Relaxed point defects in Ba2AgLi3Te4 (P-3m1)

Each is one defect in a periodic cell, named by the atoms that it adds and removes. Nearby atoms may have rearranged, and its site needn't be the most stable one. Unless it was free, the lattice is the bulk crystal's, which may come from another functional.

One interstitial Ba atom (Ag6Ba13Li18Te24, charge +2), relaxed in r2SCAN+rVV10:
61
Lattice="4.7461 -8.2204 0 -4.7461 -8.2204 0 0 0 -23.7451" pbc="T T T"
Ba -2.372 -12.317 -23.564
Ba 2.362 -12.305 -23.613
Ba 0.006 -8.236 -23.603
Ba 4.701 -8.234 -23.614
Te -0.011 -13.715 -21.624
Te -2.432 -9.602 -21.601
Te 2.399 -9.597 -21.578
Te -0.012 -5.495 -21.601
Ag -0.011 -10.911 -20.806
Li -2.353 -6.832 -20.676
Li 2.332 -6.831 -20.659
Li -0.014 -2.81 -20.64
Li 0 -13.636 -18.819
Li -2.351 -9.603 -18.799
Li 2.355 -9.598 -18.787
Ag -0.008 -5.534 -18.653
Te 0.001 -10.947 -17.97
Te -2.422 -6.851 -17.972
Te 2.422 -6.842 -17.962
Te 0.006 -2.728 -17.943
Ba 2.376 -12.319 -15.865
Ba 0.006 -8.225 -15.862
Ba 2.371 -4.107 -15.866
Ba -0.004 -0.007 -15.863
Te -0.005 -13.713 -13.775
Te -2.416 -9.596 -13.76
Te 2.423 -9.589 -13.753
Te 0.002 -5.493 -13.75
Ag 0.01 -10.904 -13.064
Li -2.352 -6.842 -12.933
Li 2.352 -6.839 -12.92
Li 0.003 -2.802 -12.905
Li 0.018 -13.632 -11.077
Li -2.327 -9.611 -11.061
Li 2.356 -9.61 -11.049
Ag 0.016 -5.533 -10.918
Te 0.017 -10.946 -10.12
Te -2.393 -6.843 -10.146
Te 2.435 -6.842 -10.119
Te 0.014 -2.73 -10.099
Ba -2.36 -12.35 -8.156
Ba -4.697 -8.199 -8.11
Ba -0.001 -8.212 -8.123
Ba -2.368 -4.145 -8.114
Te 2.475 -9.555 -5.981
Te 0.064 -13.714 -5.84
Te -2.406 -9.529 -5.825
Te -0.038 -5.529 -5.828
Ag 0.175 -10.712 -5.16
Li 2.341 -7.112 -5.027
Li -0.278 -2.711 -4.99
Li -2.338 -6.835 -4.864
Ba -2.369 -12.335 -3.985
Li 2.346 -9.605 -3.111
Li 0.302 -13.715 -2.99
Li -2.342 -9.331 -2.948
Ag -0.164 -5.726 -2.807
Te 0.047 -10.912 -2.145
Te 2.413 -6.912 -2.147
Te -0.057 -2.728 -2.137
Te -2.466 -6.887 -1.993

One interstitial Ba atom (Ag6Ba13Li18Te24, charge +1, atomic moments summing to 0.4 μB), loosely relaxed in r2SCAN+rVV10:
61
Lattice="4.7461 -8.2204 0 -4.7461 -8.2204 0 0 0 -23.7451" pbc="T T T"
Ba -2.372 -12.323 -23.662
Ba 2.393 -12.281 -23.7
Ba 0.037 -8.234 -23.67
Ba 4.73 -8.218 -23.635
Te 0.003 -13.693 -21.645
Te -2.408 -9.6 -21.611
Te 2.43 -9.587 -21.58
Te 0.001 -5.491 -21.606
Ag 0.014 -10.901 -20.842
Li -2.349 -6.832 -20.708
Li 2.349 -6.829 -20.689
Li 0.003 -2.807 -20.67
Li 0.003 -13.628 -18.856
Li -2.344 -9.604 -18.829
Li 2.358 -9.596 -18.813
Ag -0.006 -5.536 -18.688
Te 0.005 -10.946 -17.97
Te -2.423 -6.849 -17.974
Te 2.426 -6.838 -17.964
Te 0.008 -2.726 -17.944
Ba -2.374 -12.326 -15.867
Ba 2.376 -12.32 -15.866
Ba 0.006 -8.222 -15.864
Ba -0.003 -0.005 -15.864
Te -0.006 -13.713 -13.776
Te -2.421 -9.598 -13.759
Te 2.424 -9.589 -13.749
Te -0.002 -5.494 -13.748
Ag 0.009 -10.902 -13.031
Li -2.355 -6.842 -12.907
Li 2.347 -6.836 -12.891
Li 0.001 -2.808 -12.869
Li 0.002 -13.636 -11.05
Li -2.343 -9.613 -11.032
Li 2.351 -9.611 -11.016
Ag -0.005 -5.547 -10.878
Te 0.003 -10.955 -10.113
Te -2.425 -6.855 -10.143
Te 2.419 -6.844 -10.109
Te 0 -2.751 -10.079
Ba -2.362 -12.343 -8.054
Ba -4.723 -8.219 -8.083
Ba -0.031 -8.207 -8.052
Ba -2.396 -4.168 -8.017
Te 2.43 -9.578 -5.98
Te 0.038 -13.83 -5.832
Te -2.488 -9.477 -5.815
Te -0.042 -5.535 -5.811
Ag 0.074 -10.668 -5.207
Li 2.42 -7.133 -5.026
Li -0.257 -2.649 -4.976
Li -2.347 -6.853 -4.858
Ba -2.37 -12.332 -3.987
Li 2.354 -9.588 -3.12
Li 0.266 -13.786 -3.002
Li -2.413 -9.31 -2.951
Ag -0.068 -5.771 -2.756
Te 0.05 -10.907 -2.16
Te 2.496 -6.967 -2.164
Te -0.031 -2.612 -2.148
Te -2.427 -6.865 -2

Te in place of one Li atom (Ag6Ba12Li17Te25, charge +1), relaxed in r2SCAN+rVV10:
60
Lattice="4.7461 -8.2204 0 -4.7461 -8.2204 0 0 0 -23.7451" pbc="T T T"
Te -0.138 -13.829 -21.796
Te -2.469 -9.704 -21.838
Te 2.381 -9.692 -21.651
Te -0.109 -5.575 -21.63
Ag -0.082 -11.009 -21.11
Li 2.227 -6.96 -20.874
Li 0.048 -2.844 -20.872
Li -2.537 -6.995 -20.833
Li -0.524 -13.669 -19.185
Li 2.255 -9.517 -18.973
Ag -0.184 -6.097 -18.899
Te -2.003 -9.183 -18.094
Te 0.383 -2.511 -18.058
Te 0.264 -11.338 -18.037
Te -2.841 -6.161 -18.033
Te 2.258 -6.905 -17.898
Ba -2.204 -12.247 -15.722
Ba -4.63 -8.054 -15.731
Ba 0.058 -8.189 -15.559
Ba -2.157 -3.925 -15.527
Te 0.142 -13.6 -13.641
Te -2.383 -9.549 -13.599
Te 2.535 -9.442 -13.585
Te 0.143 -5.419 -13.624
Ag 0.099 -10.782 -12.821
Li -2.253 -6.774 -12.688
Li 2.482 -6.713 -12.683
Li 0.102 -2.732 -12.652
Li 0.057 -13.607 -10.837
Li -2.324 -9.581 -10.816
Li 2.39 -9.564 -10.793
Ag 0.023 -5.522 -10.663
Te 0.031 -10.928 -9.995
Te -2.391 -6.84 -9.989
Te 2.463 -6.816 -9.984
Te 0.025 -2.716 -9.958
Ba -2.353 -12.318 -7.856
Ba -4.721 -8.202 -7.859
Ba 0.02 -8.203 -7.862
Ba -2.357 -4.11 -7.856
Te 0.004 -13.712 -5.799
Te -2.407 -9.593 -5.786
Te 2.428 -9.591 -5.797
Te 0.009 -5.492 -5.789
Ag 0.015 -10.902 -5.049
Li -2.342 -6.839 -4.907
Li 2.345 -6.847 -4.918
Li -0.005 -2.81 -4.913
Li -0.043 -13.707 -3.056
Li 2.287 -9.679 -3.059
Li -2.396 -9.67 -3.04
Ag -0.054 -5.631 -2.913
Te -0.058 -11.021 -2.168
Te -2.469 -6.919 -2.162
Te 2.371 -6.937 -2.182
Te -0.079 -2.823 -2.178
Ba 2.294 -12.416 -0.092
Ba -0.055 -8.304 -0.091
Ba 2.277 -4.202 -0.131
Ba -0.056 -0.12 -0.122

Te in place of one Li atom (Ag6Ba12Li17Te25, charge -1), relaxed in r2SCAN+rVV10:
60
Lattice="4.7461 -8.2204 0 -4.7461 -8.2204 0 0 0 -23.7451" pbc="T T T"
Ba -2.42 -4.247 -23.717
Te -0.113 -13.899 -21.79
Te -2.452 -9.814 -21.837
Te 2.384 -9.733 -21.646
Te -0.072 -5.637 -21.62
Ag -0.058 -11.088 -21.004
Li 2.213 -7.007 -20.755
Li 0.079 -2.89 -20.631
Li -2.271 -7.258 -20.519
Li -0.497 -13.647 -19.147
Li 2.29 -9.632 -18.852
Ag -0.106 -5.45 -18.702
Te -1.621 -8.805 -18.156
Te 0.177 -11.264 -18.079
Te -2.838 -6.013 -18.056
Te 2.287 -6.838 -17.943
Te -0.177 -2.724 -17.904
Ba -4.534 -8.131 -16.057
Ba -2.368 -12.109 -15.992
Ba 2.431 -12.112 -15.558
Ba 0.153 -8.078 -15.586
Te -0.026 -13.611 -13.716
Te -2.369 -9.49 -13.632
Te 2.59 -9.394 -13.583
Te 0.077 -5.33 -13.609
Ag 0.109 -10.774 -12.935
Li -2.361 -6.743 -12.799
Li 2.428 -6.684 -12.762
Li 0.11 -2.665 -12.735
Li 0.017 -13.601 -10.968
Li -2.309 -9.577 -10.908
Li 2.388 -9.568 -10.871
Ag 0.014 -5.53 -10.74
Te 0.03 -10.935 -10.014
Te -2.412 -6.836 -10.014
Te 2.444 -6.821 -9.978
Te 0.035 -2.714 -9.959
Ba -2.345 -12.327 -7.888
Ba -4.728 -8.214 -7.89
Ba 0.008 -8.221 -7.905
Ba -2.362 -4.118 -7.902
Te 0.01 -13.725 -5.801
Te -2.409 -9.606 -5.783
Te 2.424 -9.607 -5.814
Te 0.009 -5.509 -5.803
Ag 0.02 -10.91 -5.014
Li -2.338 -6.859 -4.885
Li 2.346 -6.87 -4.911
Li -0.007 -2.83 -4.897
Li -0.025 -13.747 -3.025
Li -2.379 -9.714 -3
Li 2.305 -9.728 -3.038
Ag -0.037 -5.69 -2.892
Te -0.031 -11.073 -2.152
Te -2.461 -6.968 -2.151
Te 2.394 -7.002 -2.191
Te -0.065 -2.874 -2.172
Ba 2.28 -4.274 -0.061
Ba -0.044 -8.347 0.002
Ba -0.031 -0.174 -0.032

Te in place of one Ag atom (Ag5Ba12Li18Te25, charge +1), relaxed in r2SCAN+rVV10:
60
Lattice="4.7461 -8.2204 0 -4.7461 -8.2204 0 0 0 -23.7451" pbc="T T T"
Te 0.184 -5.394 -21.678
Te 0.313 -14.236 -21.551
Te -0.437 -11.178 -21.475
Te 2.015 -9.793 -21.494
Te -2.691 -9.047 -21.525
Li 2.361 -6.732 -20.59
Li 0.094 -2.861 -20.564
Li -1.945 -6.596 -20.442
Li 0.128 -13.56 -18.713
Li -2.233 -9.514 -18.68
Li 2.336 -9.59 -18.618
Ag 0.102 -5.459 -18.567
Te 2.51 -6.804 -17.912
Te 0.061 -2.659 -17.893
Te -2.302 -6.771 -17.806
Te 0.064 -10.896 -17.726
Ba -2.313 -12.285 -15.728
Ba -4.675 -8.165 -15.733
Ba 0.077 -8.176 -15.691
Ba -2.319 -4.041 -15.689
Te 0.04 -13.679 -13.667
Te -2.372 -9.562 -13.654
Te 2.494 -9.532 -13.63
Te 0.055 -5.445 -13.617
Ag 0.067 -10.857 -12.912
Li -2.308 -6.805 -12.771
Li 2.392 -6.794 -12.755
Li 0.048 -2.765 -12.741
Li 0.008 -13.643 -10.922
Li -2.342 -9.606 -10.909
Li 2.362 -9.602 -10.894
Ag -0.002 -5.543 -10.75
Te 0.001 -10.954 -10.039
Te -2.417 -6.857 -10.027
Te 2.423 -6.849 -10.013
Te 0.006 -2.733 -10
Ba 2.361 -12.34 -7.967
Ba -0.007 -8.241 -7.965
Ba 2.368 -4.115 -7.96
Ba 0.003 -0.013 -7.955
Te -0.022 -13.721 -5.851
Te -2.43 -9.612 -5.833
Te 2.419 -9.602 -5.846
Te -0.025 -5.513 -5.841
Ag 0.005 -10.91 -5.12
Li -2.39 -6.865 -5.006
Li 2.33 -6.861 -5.031
Li -0.016 -2.824 -5.012
Li -0.058 -13.647 -3.159
Li 2.275 -9.675 -3.158
Li -2.368 -9.667 -3.141
Ag -0.151 -5.638 -3.025
Te -0.003 -10.963 -2.202
Te -2.568 -6.928 -2.206
Te 2.282 -6.896 -2.227
Te -0.07 -2.852 -2.205
Ba 4.524 -8.38 -0.28
Ba 2.353 -4.174 -0.258
Ba -0.17 -8.22 -0.113
Ba -2.44 -4.256 -0.097

Te in place of one Ba atom (Ag6Ba11Li18Te25, charge +2), loosely relaxed in r2SCAN+rVV10:
60
Lattice="4.7461 -8.2204 0 -4.7461 -8.2204 0 0 0 -23.7451" pbc="T T T"
Ba -0.035 -8.3 -23.666
Te -0.11 -0.202 -23.713
Te -0.061 -13.846 -21.765
Te -2.648 -9.56 -21.764
Te 2.687 -9.494 -21.834
Te -0.041 -5.542 -21.634
Ag -0.544 -11.287 -20.77
Li -2.381 -6.793 -20.696
Li 2.314 -6.745 -20.69
Li 0.017 -2.941 -20.655
Li 0.008 -13.644 -18.869
Li -2.476 -9.471 -18.808
Li 2.493 -9.46 -18.792
Ag -0.015 -5.52 -18.694
Te 0.025 -10.815 -18.161
Te -2.445 -6.792 -17.961
Te 2.435 -6.778 -17.963
Te 0.003 -2.687 -17.952
Ba -0.003 -16.383 -15.774
Ba -2.345 -12.262 -15.82
Ba 2.354 -12.266 -15.813
Ba 0.003 -8.163 -15.805
Te -0.005 -13.652 -13.722
Te -2.405 -9.552 -13.706
Te 2.41 -9.547 -13.71
Te 0.002 -5.438 -13.718
Ag 0.012 -10.855 -12.926
Li -2.335 -6.788 -12.798
Li 2.338 -6.786 -12.793
Li 0.005 -2.76 -12.783
Li 0.011 -13.621 -10.945
Li -2.321 -9.604 -10.931
Li 2.357 -9.596 -10.931
Ag 0.005 -5.534 -10.796
Te 0.026 -10.937 -10.007
Te -2.398 -6.843 -10.03
Te 2.423 -6.833 -10.022
Te 0.022 -2.738 -10.005
Ba -4.733 -8.217 -7.958
Ba -2.343 -12.347 -7.925
Ba 0.012 -8.205 -7.92
Ba -2.352 -4.139 -7.926
Te 0.025 -13.716 -5.786
Te -2.416 -9.598 -5.761
Te 2.442 -9.605 -5.764
Te 0.062 -5.479 -5.578
Ag 0.014 -10.906 -5.043
Li -2.419 -6.882 -4.89
Li 2.496 -6.906 -4.925
Li 0.016 -2.712 -4.94
Li 0.053 -13.611 -3.064
Li -2.27 -9.571 -3.03
Li 2.237 -9.616 -3.043
Ag 0.013 -6.362 -2.991
Te -0.027 -10.973 -2.096
Te 2.595 -6.987 -1.982
Te -2.521 -6.95 -2.005
Te -0.035 -2.413 -1.827
Ba 2.311 -4.188 -0.06
Ba 2.323 -12.399 -0.005

Te in place of one Ba atom (Ag6Ba11Li18Te25, charge -2), relaxed in r2SCAN+rVV10:
60
Lattice="4.7461 -8.2204 0 -4.7461 -8.2204 0 0 0 -23.7451" pbc="T T T"
Te -2.987 -8.308 -23.662
Te -0.102 -13.647 -21.625
Te 2.551 -9.627 -21.592
Te -0.02 -5.571 -21.581
Te -2.492 -9.894 -21.253
Li -2.547 -6.998 -21.116
Ag 0.15 -10.915 -20.951
Li 2.429 -6.888 -20.823
Li -0.132 -2.956 -20.655
Li -0.046 -13.537 -18.95
Li 2.26 -9.602 -18.903
Ag -0.051 -5.534 -18.737
Li -2.438 -9.515 -18.645
Te -0.062 -10.905 -17.854
Te -2.486 -6.791 -17.94
Te 2.377 -6.812 -17.938
Te -0.075 -2.721 -17.822
Ba -0.048 -8.164 -15.86
Ba 4.687 -8.179 -15.852
Ba 2.299 -12.325 -15.825
Ba 2.321 -4.113 -15.837
Te -0.064 -13.7 -13.684
Te -2.47 -9.565 -13.72
Te 2.375 -9.553 -13.702
Te -0.055 -5.468 -13.674
Ag -0.038 -10.862 -12.965
Li -2.402 -6.827 -12.806
Li 2.291 -6.82 -12.797
Li -0.047 -2.771 -12.819
Li -2.375 -9.607 -10.956
Li -0.034 -13.654 -10.932
Li 2.321 -9.603 -10.945
Ag -0.037 -5.564 -10.784
Te -0.029 -10.958 -10.077
Te -0.026 -2.727 -10.066
Te -2.457 -6.869 -10.047
Te 2.393 -6.868 -10.047
Ba 2.351 -12.32 -7.921
Ba -0.028 -8.256 -7.894
Ba 4.721 -8.242 -7.899
Ba 2.331 -4.104 -7.924
Te -0.048 -13.703 -5.922
Te -0.04 -5.526 -5.908
Te -2.458 -9.638 -5.82
Te 2.398 -9.604 -5.829
Ag -0.013 -10.895 -5.022
Li -2.396 -6.896 -5.05
Li 2.292 -6.812 -4.861
Li -0.021 -2.888 -4.834
Li -0.061 -13.525 -3.083
Li 2.461 -9.543 -2.941
Ag 0.104 -5.579 -2.833
Li -2.538 -9.484 -2.632
Te -2.491 -6.663 -2.419
Te 0.002 -10.889 -2.177
Te 2.554 -6.802 -2.174
Te -0.101 -2.832 -2.166
Ba -2.411 -12.198 -0.02
Ba 0.305 -8.212 -0.016
Ba -2.418 -4.24 -0.002

Te in place of one Ba atom (Ag6Ba11Li18Te25, charge -4), loosely relaxed in r2SCAN+rVV10:
60
Lattice="4.7461 -8.2204 0 -4.7461 -8.2204 0 0 0 -23.7451" pbc="T T T"
Ba 2.123 -11.954 -23.69
Te 1.137 -8.421 -23.665
Ba 4.52 -8.207 -23.691
Te -0.135 -13.657 -21.662
Te -2.473 -9.718 -21.55
Te -0.224 -5.435 -21.51
Li 1.813 -7.299 -21.28
Ag 0.138 -10.582 -21.074
Te 2.865 -9.882 -21.026
Li -2.422 -6.956 -20.998
Li 0.29 -3.031 -20.492
Li -0.08 -13.589 -18.99
Li -2.329 -9.608 -18.89
Ag -0.032 -5.49 -18.744
Li 2.42 -9.607 -18.542
Te -2.461 -6.824 -17.938
Te 2.372 -6.814 -17.865
Te 0.003 -10.942 -17.803
Te 0.053 -2.714 -17.636
Ba -0.034 -8.194 -15.882
Ba -0.017 -16.394 -15.845
Ba -2.33 -12.358 -15.777
Ba -2.38 -4.146 -15.819
Te -2.429 -9.545 -13.707
Te 2.411 -9.547 -13.718
Te -0.005 -5.495 -13.684
Te 0.015 -13.696 -13.625
Ag -0.001 -10.843 -12.983
Li -0.007 -2.773 -12.897
Li -2.345 -6.833 -12.817
Li 2.338 -6.826 -12.816
Li -2.33 -9.581 -10.975
Li 2.35 -9.572 -10.969
Li -0.004 -13.627 -10.894
Ag -0.023 -5.563 -10.806
Te 0.024 -2.711 -10.165
Te 0.007 -10.912 -10.1
Te -2.436 -6.869 -10.091
Te 2.407 -6.844 -10.075
Ba -2.376 -12.251 -7.956
Ba -2.33 -4.065 -7.99
Ba -0.032 -8.208 -7.897
Ba -0.006 -0.011 -7.948
Te 0.048 -13.695 -6.148
Te 0.006 -5.464 -5.99
Te -2.464 -9.571 -5.866
Te 2.383 -9.59 -5.933
Li 2.39 -6.786 -5.168
Ag -0.02 -10.905 -5.111
Li -2.275 -6.778 -4.859
Li -0.074 -2.837 -4.754
Li 0.207 -13.361 -3.33
Li -2.477 -9.409 -2.754
Te 2.859 -6.61 -2.664
Te -0.235 -10.934 -2.351
Li 2.041 -9.249 -2.411
Te -2.582 -6.668 -2.2
Te -0.138 -2.592 -2.089
Ag 0.124 -6.914 -2.032
Ba 2.106 -4.397 -0.156

Te in place of one Ba atom (Ag6Ba11Li18Te25, charge +1, atomic moments summing to 0.6 μB), relaxed in r2SCAN+rVV10:
60
Lattice="4.7461 -8.2204 0 -4.7461 -8.2204 0 0 0 -23.7451" pbc="T T T"
Te 4.566 -8.397 -23.695
Ba -0.044 -8.228 -23.74
Ba 2.376 -4.14 -23.742
Te 2.681 -9.496 -21.823
Te 0.006 -13.91 -21.729
Te -2.386 -9.628 -21.641
Te -0.012 -5.511 -21.618
Ag -0.467 -11.349 -20.678
Li -2.321 -6.901 -20.711
Li 2.339 -6.781 -20.713
Li 0.13 -2.873 -20.687
Li 0.058 -13.714 -18.869
Li -2.326 -9.572 -18.835
Li 2.503 -9.535 -18.822
Ag 0.007 -5.53 -18.7
Te 0.113 -10.924 -18.026
Te 2.45 -6.831 -17.966
Te -2.392 -6.85 -17.947
Te 0.053 -2.716 -17.944
Ba -2.329 -12.314 -15.814
Ba -4.717 -8.2 -15.793
Ba 0.025 -8.199 -15.801
Ba -2.324 -4.112 -15.796
Te 0.019 -13.693 -13.714
Te -2.397 -9.587 -13.71
Te 2.443 -9.581 -13.705
Te 0.036 -5.482 -13.705
Ag 0.028 -10.878 -12.941
Li -2.325 -6.815 -12.802
Li 2.366 -6.817 -12.794
Li 0.018 -2.795 -12.788
Li 0.002 -13.616 -10.946
Li -2.345 -9.592 -10.94
Li 2.348 -9.589 -10.934
Ag -0.005 -5.532 -10.795
Te -0.008 -10.924 -10.033
Te -2.418 -6.837 -10.033
Te 2.415 -6.83 -10.021
Te -0.002 -2.719 -10.021
Ba 2.35 -12.308 -7.937
Ba -0.008 -8.203 -7.906
Ba 4.74 -8.216 -7.931
Ba 2.359 -4.092 -7.931
Te -0.029 -13.688 -5.819
Te -2.439 -9.585 -5.752
Te 2.42 -9.573 -5.769
Te -0.049 -5.432 -5.72
Ag 0.007 -10.881 -5.03
Li -2.476 -6.844 -4.883
Li 2.368 -6.824 -4.936
Li -0.023 -2.709 -4.876
Li -0.069 -13.595 -3.071
Ag -0.154 -6.177 -3.054
Li -2.313 -9.542 -2.993
Li 2.247 -9.512 -3.018
Te -0.015 -10.94 -2.111
Te 2.363 -6.813 -2.139
Te -2.626 -6.903 -2.03
Te -0.042 -2.377 -1.809
Ba 2.327 -12.386 0.001

Te in place of one Ba atom (Ag6Ba11Li18Te25, charge -1, atomic moments summing to 0.6 μB), relaxed in r2SCAN+rVV10:
60
Lattice="4.7461 -8.2204 0 -4.7461 -8.2204 0 0 0 -23.7451" pbc="T T T"
Ba 2.343 -12.336 -23.708
Te -0.059 -13.696 -21.659
Te 2.546 -9.552 -21.637
Te -0.042 -5.533 -21.615
Te -2.318 -9.79 -21.336
Ag 0.29 -11.017 -20.866
Li -2.529 -6.918 -20.895
Li 2.4 -6.847 -20.811
Li -0.087 -2.863 -20.686
Li -0.072 -13.551 -18.947
Li 2.277 -9.565 -18.916
Ag -0.066 -5.534 -18.747
Li -2.489 -9.502 -18.649
Te 2.365 -6.801 -17.958
Te -0.084 -10.881 -17.926
Te -2.503 -6.785 -17.95
Te -0.077 -2.71 -17.88
Ba -0.056 -8.163 -15.854
Ba 2.287 -12.3 -15.831
Ba 4.673 -8.173 -15.844
Ba 2.316 -4.097 -15.837
Te -0.07 -13.688 -13.704
Te -2.479 -9.561 -13.724
Te 2.364 -9.552 -13.705
Te -0.066 -5.46 -13.691
Ag -0.05 -10.862 -12.96
Li -2.407 -6.817 -12.809
Li 2.282 -6.809 -12.799
Li -0.053 -2.772 -12.808
Li -2.384 -9.602 -10.953
Li -0.04 -13.642 -10.943
Li 2.314 -9.598 -10.941
Ag -0.045 -5.552 -10.793
Te -0.036 -10.95 -10.064
Te -2.461 -6.857 -10.042
Te 2.386 -6.852 -10.039
Te -0.028 -2.725 -10.045
Ba 2.344 -12.321 -7.916
Ba -0.031 -8.242 -7.902
Ba 4.714 -8.233 -7.899
Ba 2.336 -4.108 -7.913
Te -0.035 -13.713 -5.856
Te -0.037 -5.521 -5.852
Te -2.456 -9.619 -5.786
Te 2.393 -9.597 -5.807
Ag -0.009 -10.902 -5.03
Li -2.395 -6.882 -4.98
Li -0.036 -2.844 -4.878
Li 2.317 -6.832 -4.833
Li -0.04 -13.594 -3.03
Li 2.42 -9.573 -2.96
Li -2.426 -9.588 -2.858
Ag 0.185 -5.6 -2.908
Te -2.384 -6.678 -2.263
Te 0.009 -10.927 -2.164
Te -0.085 -2.85 -2.173
Te 2.548 -6.867 -2.103
Ba -2.384 -12.261 -0.042
Te -3.266 -8.594 -0.047
Ba 0.149 -8.231 -0.015

Te in place of one Ba atom (Ag6Ba11Li18Te25, charge -3, atomic moments summing to 0.6 μB), relaxed in r2SCAN+rVV10:
60
Lattice="4.7461 -8.2204 0 -4.7461 -8.2204 0 0 0 -23.7451" pbc="T T T"
Ba 2.193 -12.061 -23.725
Ba 4.65 -8.242 -23.682
Te 1.288 -8.329 -23.635
Te -0.118 -13.705 -21.639
Te -2.436 -9.681 -21.568
Te -0.197 -5.378 -21.549
Li 1.982 -7.083 -21.205
Te 2.663 -9.856 -21.132
Ag 0.028 -10.855 -20.946
Li -2.367 -6.927 -20.93
Li 0.218 -2.928 -20.564
Li -0.071 -13.611 -18.953
Li -2.35 -9.601 -18.888
Ag -0.056 -5.477 -18.768
Li 2.364 -9.578 -18.589
Te -2.465 -6.82 -17.949
Te 2.362 -6.797 -17.913
Te -0.022 -10.946 -17.833
Te 0.023 -2.707 -17.72
Ba -0.031 -16.376 -15.856
Ba -0.046 -8.182 -15.888
Ba -2.363 -12.341 -15.805
Ba 2.346 -12.346 -15.835
Te -0.011 -13.692 -13.672
Te 2.398 -9.551 -13.732
Te -2.45 -9.548 -13.726
Te -0.018 -5.483 -13.688
Ag -0.015 -10.845 -12.982
Li -0.02 -2.769 -12.869
Li -2.365 -6.824 -12.816
Li 2.33 -6.821 -12.813
Li -2.351 -9.582 -10.979
Li 2.339 -9.575 -10.971
Li -0.012 -13.632 -10.925
Ag -0.028 -5.559 -10.802
Te -0.01 -10.922 -10.104
Te -2.445 -6.864 -10.08
Te 2.405 -6.842 -10.066
Te 0.005 -2.711 -10.136
Ba -2.333 -4.061 -7.967
Ba -0.021 -8.209 -7.89
Ba 4.718 -8.244 -7.935
Ba 2.339 -4.06 -7.94
Te 0.023 -13.693 -6.081
Te 2.388 -9.594 -5.885
Te -0.008 -5.471 -5.935
Te -2.469 -9.58 -5.847
Ag -0.028 -10.899 -5.089
Li 2.353 -6.795 -5.12
Li -2.302 -6.794 -4.889
Li -0.075 -2.84 -4.783
Li 0.22 -13.363 -3.296
Li -2.469 -9.475 -2.852
Te 2.83 -6.636 -2.572
Li 2.165 -9.358 -2.495
Te -0.192 -10.93 -2.312
Te -2.551 -6.732 -2.197
Ag 0.14 -6.821 -2.068
Te -0.1 -2.675 -2.106
Ba 2.208 -4.29 -0.107

Li in place of one Te atom (Ag6Ba12Li19Te23, charge +1), loosely relaxed in r2SCAN+rVV10:
60
Lattice="4.7461 -8.2204 0 -4.7461 -8.2204 0 0 0 -23.7451" pbc="T T T"
Ba 0.043 -0.135 -23.638
Te 0.153 -13.74 -21.618
Te 2.235 -9.613 -21.633
Te 0.059 -5.412 -21.631
Ag -0.848 -10.38 -21.135
Li 2.419 -6.875 -20.756
Li -2.236 -6.834 -20.729
Li 1.441 -3.322 -20.394
Li -2.071 -3.723 -20.06
Li 0.002 -13.585 -18.884
Li -2.166 -9.407 -18.875
Li 2.386 -9.343 -18.881
Ag 0.054 -5.491 -18.708
Te 0.118 -10.882 -18.095
Te 0.059 -2.626 -18.112
Te -2.363 -6.755 -17.995
Te 2.48 -6.732 -17.966
Ba -2.289 -12.21 -15.853
Ba 0.079 -8.17 -15.826
Ba -4.681 -8.144 -15.825
Ba -2.291 -3.999 -15.818
Te 0.066 -13.627 -13.776
Te 0.079 -5.416 -13.758
Te -2.35 -9.518 -13.743
Te 2.499 -9.514 -13.734
Ag 0.079 -10.821 -12.954
Li -2.264 -6.754 -12.826
Li 2.413 -6.752 -12.824
Li 0.078 -2.748 -12.796
Li 0.073 -13.591 -10.975
Li -2.276 -9.56 -10.951
Li 2.424 -9.561 -10.946
Ag 0.066 -5.5 -10.827
Te 0.071 -10.908 -10.072
Te -2.349 -6.808 -10.073
Te 2.491 -6.806 -10.072
Te 0.075 -2.695 -10.045
Ba -4.678 -8.182 -7.953
Ba -2.314 -12.315 -7.93
Ba 0.073 -8.173 -7.94
Ba -2.296 -4.094 -7.928
Te 0.06 -13.693 -5.825
Te -2.358 -9.569 -5.828
Te 2.502 -9.56 -5.812
Te 0.062 -5.479 -5.78
Ag 0.077 -10.873 -5.12
Li -2.295 -6.83 -4.918
Li 2.412 -6.82 -4.92
Li 0.077 -2.787 -4.922
Li 0.062 -13.649 -3.084
Li -2.29 -9.606 -3.085
Li 2.441 -9.619 -3.071
Ag 0.029 -5.601 -2.91
Te 0.072 -10.928 -2.192
Te -2.422 -6.889 -2.105
Te 2.497 -6.878 -2.081
Te 0.106 -2.757 -2.114
Ba -2.241 -12.35 -0.1
Ba 0.002 -8.225 -0.059
Ba -2.332 -4.113 -0.099
